Relaxed structures: P6222 NbGe2(0001) on Fm-3m CaSe(100)

5 cells of NbGe2(0001) on 6 of CaSe(100), with [1-100] along [011]; the film is strained by +1.4% and −2.5% in the plane and +0.5% along its normal. The learned potential PET-MAD placed the film on the substrate, for up to three pairs of terminations. DFT then relaxed up to 6 Å on each side of the interface, with the rest of the substrate held and the rest of the film rigid, and the same atoms of each slab alone.

The interface (42 Ca, 60 Ge, 30 Nb and 42 Se atoms), relaxed in r2SCAN+rVV10:
174
Lattice="-8.3727 0 0 -4.1864 -12.5591 0 0 0 46.08" pbc="T T F"
Se -10.466 -10.467 7.077
Se -6.279 -10.467 7.077
Se -6.279 -6.28 7.077
Se -2.093 -6.28 7.077
Se -6.279 -2.094 7.077
Se -2.093 -2.094 7.077
Ca -8.372 -8.374 7.188
Ca -4.186 -8.374 7.188
Ca -8.372 -4.187 7.188
Ca -4.186 -4.187 7.188
Ca -8.372 -0.001 7.188
Ca -4.186 -0.001 7.188
Ca -10.466 -10.466 10.042
Ca -6.279 -10.466 10.042
Ca -6.279 -6.28 10.042
Ca -2.093 -6.28 10.042
Ca -6.279 -2.093 10.042
Ca -2.093 -2.093 10.042
Se -8.374 -8.373 10.083
Se -4.188 -8.373 10.083
Se -8.374 -4.187 10.083
Se -4.188 -4.187 10.083
Se -4.188 -0.001 10.083
Se -0.002 -0.001 10.083
Se -10.466 -10.466 13.021
Se -6.279 -10.466 13.021
Ca -8.373 -8.373 13.021
Ca -4.186 -8.373 13.021
Se -6.28 -6.279 13.021
Se -2.093 -6.279 13.021
Ca -8.373 -4.186 13.021
Ca -4.186 -4.186 13.021
Se -6.279 -2.093 13.021
Se -2.093 -2.093 13.021
Ca -4.186 0 13.021
Ca 0 0 13.021
Ca -10.466 -10.466 15.981
Ca -6.279 -10.466 15.981
Se -8.373 -8.373 15.981
Se -4.186 -8.373 15.981
Ca -6.28 -6.279 15.981
Ca -2.093 -6.279 15.981
Se -8.373 -4.186 15.981
Se -4.186 -4.186 15.981
Ca -6.279 -2.093 15.981
Ca -2.093 -2.093 15.981
Se -4.186 0 15.981
Se 0 0 15.981
Se -10.466 -10.466 18.941
Se -6.279 -10.466 18.941
Ca -8.373 -8.373 18.941
Ca -4.186 -8.373 18.941
Se -6.28 -6.279 18.941
Se -2.093 -6.279 18.941
Ca -8.373 -4.186 18.941
Ca -4.186 -4.186 18.941
Se -6.279 -2.093 18.941
Se -2.093 -2.093 18.941
Ca -4.186 0 18.941
Ca 0 0 18.941
Ca -10.466 -10.466 21.848
Ca -6.279 -10.466 21.78
Se -8.407 -8.357 21.867
Se -4.152 -8.357 21.87
Ca -6.278 -6.313 21.934
Ca -2.095 -6.255 21.914
Se -8.373 -4.187 21.938
Se -4.186 -4.187 21.943
Ca -6.277 -2.118 21.915
Ca -2.095 -2.06 21.934
Se -8.338 -0.017 21.867
Se -4.22 -0.016 21.871
Se -6.279 -10.466 24.528
Ca -8.371 -12.464 24.818
Ca -4.186 -12.461 24.806
Se -10.465 -10.467 24.818
Ca -8.373 -8.471 24.805
Ca -4.186 -8.469 24.817
Se -6.283 -6.536 24.938
Se -2.089 -6.179 24.944
Ca -8.372 -4.188 24.898
Ca -4.186 -4.188 24.921
Se -6.283 -2.196 24.945
Se -2.088 -1.838 24.94
Ge -4.951 -10.518 27.537
Ge -7.606 -10.424 27.536
Nb -10.465 -10.469 27.55
Nb -2.096 -5.46 27.646
Ge -4.929 -5.357 27.638
Ge -7.633 -5.319 27.648
Ge -9.111 -3.061 27.648
Ge -3.442 -3.023 27.639
Nb -6.274 -2.92 27.646
Ge -9.133 -8.044 27.691
Ge -3.432 -8.003 27.692
Ge -4.94 -0.376 27.692
Ge -7.611 -0.338 27.691
Nb -6.28 -7.876 27.754
Nb -2.091 -0.504 27.753
Ge -9.033 -10.514 29.865
Ge -3.524 -10.425 29.864
Ge -4.848 -8.007 29.912
Ge -7.712 -7.917 29.916
Ge -9.041 -5.497 29.906
Ge -3.515 -5.411 29.9
Ge -4.856 -2.969 29.9
Ge -7.702 -2.883 29.906
Ge -0.66 -0.463 29.916
Ge -3.523 -0.373 29.911
Nb -6.278 -10.469 29.968
Nb -10.466 -7.953 30.031
Nb -6.274 -5.462 29.996
Nb -2.097 -2.918 29.997
Nb -6.277 -0.427 30.031
Ge -9.734 -11.696 32.208
Ge -7.002 -11.732 32.2
Nb -4.18 -11.722 32.191
Ge -11.195 -9.243 32.207
Nb -8.377 -9.217 32.191
Ge -5.555 -9.207 32.2
Ge -9.738 -6.681 32.216
Ge -7.003 -6.72 32.21
Nb -4.185 -6.704 32.196
Nb -8.372 -4.19 32.199
Ge -5.552 -4.173 32.204
Ge -2.819 -4.207 32.204
Ge -7.005 -1.699 32.215
Nb -4.185 -1.675 32.197
Ge -1.368 -1.66 32.211
Nb -10.465 -10.469 34.454
Ge -7.685 -10.497 34.47
Ge -4.872 -10.444 34.471
Nb -6.279 -7.957 34.454
Ge -3.499 -7.985 34.47
Ge -9.059 -7.932 34.471
Ge -7.685 -5.473 34.47
Ge -4.872 -5.42 34.471
Nb -2.092 -5.446 34.454
Ge -3.499 -2.961 34.47
Ge -9.059 -2.908 34.471
Nb -6.279 -2.934 34.454
Ge -7.685 -0.449 34.47
Ge -4.872 -0.397 34.471
Nb -2.092 -0.422 34.454
Ge -9.073 -10.527 36.735
Nb -6.279 -10.47 36.72
Ge -3.479 -10.42 36.733
Nb -10.465 -7.958 36.72
Ge -4.886 -8.015 36.735
Ge -7.666 -7.908 36.733
Ge -9.073 -5.503 36.735
Nb -6.279 -5.446 36.72
Ge -3.479 -5.397 36.733
Ge -4.886 -2.991 36.735
Ge -7.666 -2.885 36.733
Nb -2.092 -2.934 36.72
Ge -0.7 -0.479 36.735
Nb -6.279 -0.423 36.72
Ge -3.479 -0.373 36.733
Nb -4.182 -11.723 38.834
Nb -8.368 -9.211 38.834
Nb -4.182 -6.699 38.834
Nb -8.368 -4.188 38.834
Nb -4.182 -1.676 38.834
Ge -9.778 -11.707 39.083
Ge -6.963 -11.739 39.075
Ge -11.149 -9.227 39.075
Ge -5.592 -9.195 39.083
Ge -9.778 -6.684 39.083
Ge -6.963 -6.715 39.075
Ge -5.592 -4.172 39.083
Ge -2.777 -4.203 39.075
Ge -6.963 -1.691 39.075
Ge -1.405 -1.66 39.083

The strained slab of P6222 NbGe2(0001) alone (60 Ge and 30 Nb atoms), relaxed in r2SCAN+rVV10:
90
Lattice="-8.3727 0 0 -4.1864 -12.5591 0 0 0 25.6" pbc="T T F"
Ge -4.993 -10.494 7.022
Ge -7.567 -10.447 7.022
Ge -9.18 -7.982 7.022
Ge -3.381 -7.935 7.022
Ge -4.993 -5.47 7.022
Ge -7.567 -5.423 7.022
Ge -9.18 -2.958 7.022
Ge -3.381 -2.911 7.022
Ge -7.567 -0.399 7.022
Ge -4.993 -0.446 7.022
Nb -10.466 -10.47 7.223
Nb -6.28 -7.959 7.223
Nb -2.094 -5.447 7.223
Nb -6.28 -2.935 7.223
Nb -2.094 -0.423 7.223
Ge -9.012 -10.512 9.351
Ge -3.547 -10.431 9.351
Ge -4.826 -8 9.351
Ge -7.733 -7.919 9.351
Ge -9.012 -5.488 9.351
Ge -3.547 -5.407 9.351
Ge -4.826 -2.977 9.351
Ge -7.733 -2.895 9.351
Ge -0.64 -0.465 9.351
Ge -3.546 -0.383 9.351
Nb -6.279 -10.472 9.482
Nb -10.466 -7.96 9.482
Nb -6.28 -5.448 9.482
Nb -2.093 -2.936 9.482
Nb -6.279 -0.424 9.482
Ge -7.001 -11.758 11.662
Ge -9.743 -11.697 11.663
Nb -4.186 -11.727 11.67
Ge -11.188 -9.246 11.662
Nb -8.372 -9.216 11.67
Ge -5.557 -9.185 11.663
Ge -9.743 -6.673 11.663
Ge -7.001 -6.734 11.662
Nb -4.186 -6.704 11.67
Nb -8.372 -4.192 11.67
Ge -5.557 -4.162 11.663
Ge -2.815 -4.223 11.662
Ge -7.001 -1.711 11.662
Nb -4.186 -1.68 11.67
Ge -1.371 -1.65 11.663
Nb -10.466 -10.472 13.921
Ge -7.686 -10.499 13.937
Ge -4.873 -10.446 13.937
Nb -6.279 -7.96 13.921
Ge -3.499 -7.987 13.937
Ge -9.059 -7.934 13.937
Ge -7.686 -5.475 13.937
Ge -4.873 -5.422 13.937
Nb -2.093 -5.448 13.921
Ge -3.499 -2.963 13.937
Ge -9.059 -2.911 13.937
Nb -6.279 -2.936 13.921
Ge -7.686 -0.452 13.937
Ge -4.873 -0.399 13.937
Nb -2.093 -0.424 13.921
Ge -9.073 -10.529 16.202
Nb -6.279 -10.472 16.187
Ge -3.48 -10.423 16.199
Nb -10.465 -7.96 16.187
Ge -4.887 -8.017 16.202
Ge -7.666 -7.911 16.199
Ge -9.073 -5.505 16.202
Nb -6.279 -5.449 16.187
Ge -3.48 -5.399 16.199
Ge -4.887 -2.993 16.202
Ge -7.666 -2.887 16.199
Nb -2.093 -2.937 16.187
Ge -0.7 -0.482 16.202
Nb -6.279 -0.425 16.187
Ge -3.48 -0.375 16.199
Nb -4.182 -11.725 18.3
Nb -8.369 -9.213 18.3
Nb -4.182 -6.702 18.3
Nb -8.369 -4.19 18.3
Nb -4.182 -1.678 18.3
Ge -9.778 -11.709 18.549
Ge -6.963 -11.741 18.542
Ge -11.15 -9.229 18.542
Ge -5.592 -9.197 18.549
Ge -9.778 -6.686 18.549
Ge -6.963 -6.717 18.542
Ge -5.592 -4.174 18.549
Ge -2.777 -4.205 18.542
Ge -6.963 -1.694 18.542
Ge -1.406 -1.662 18.549
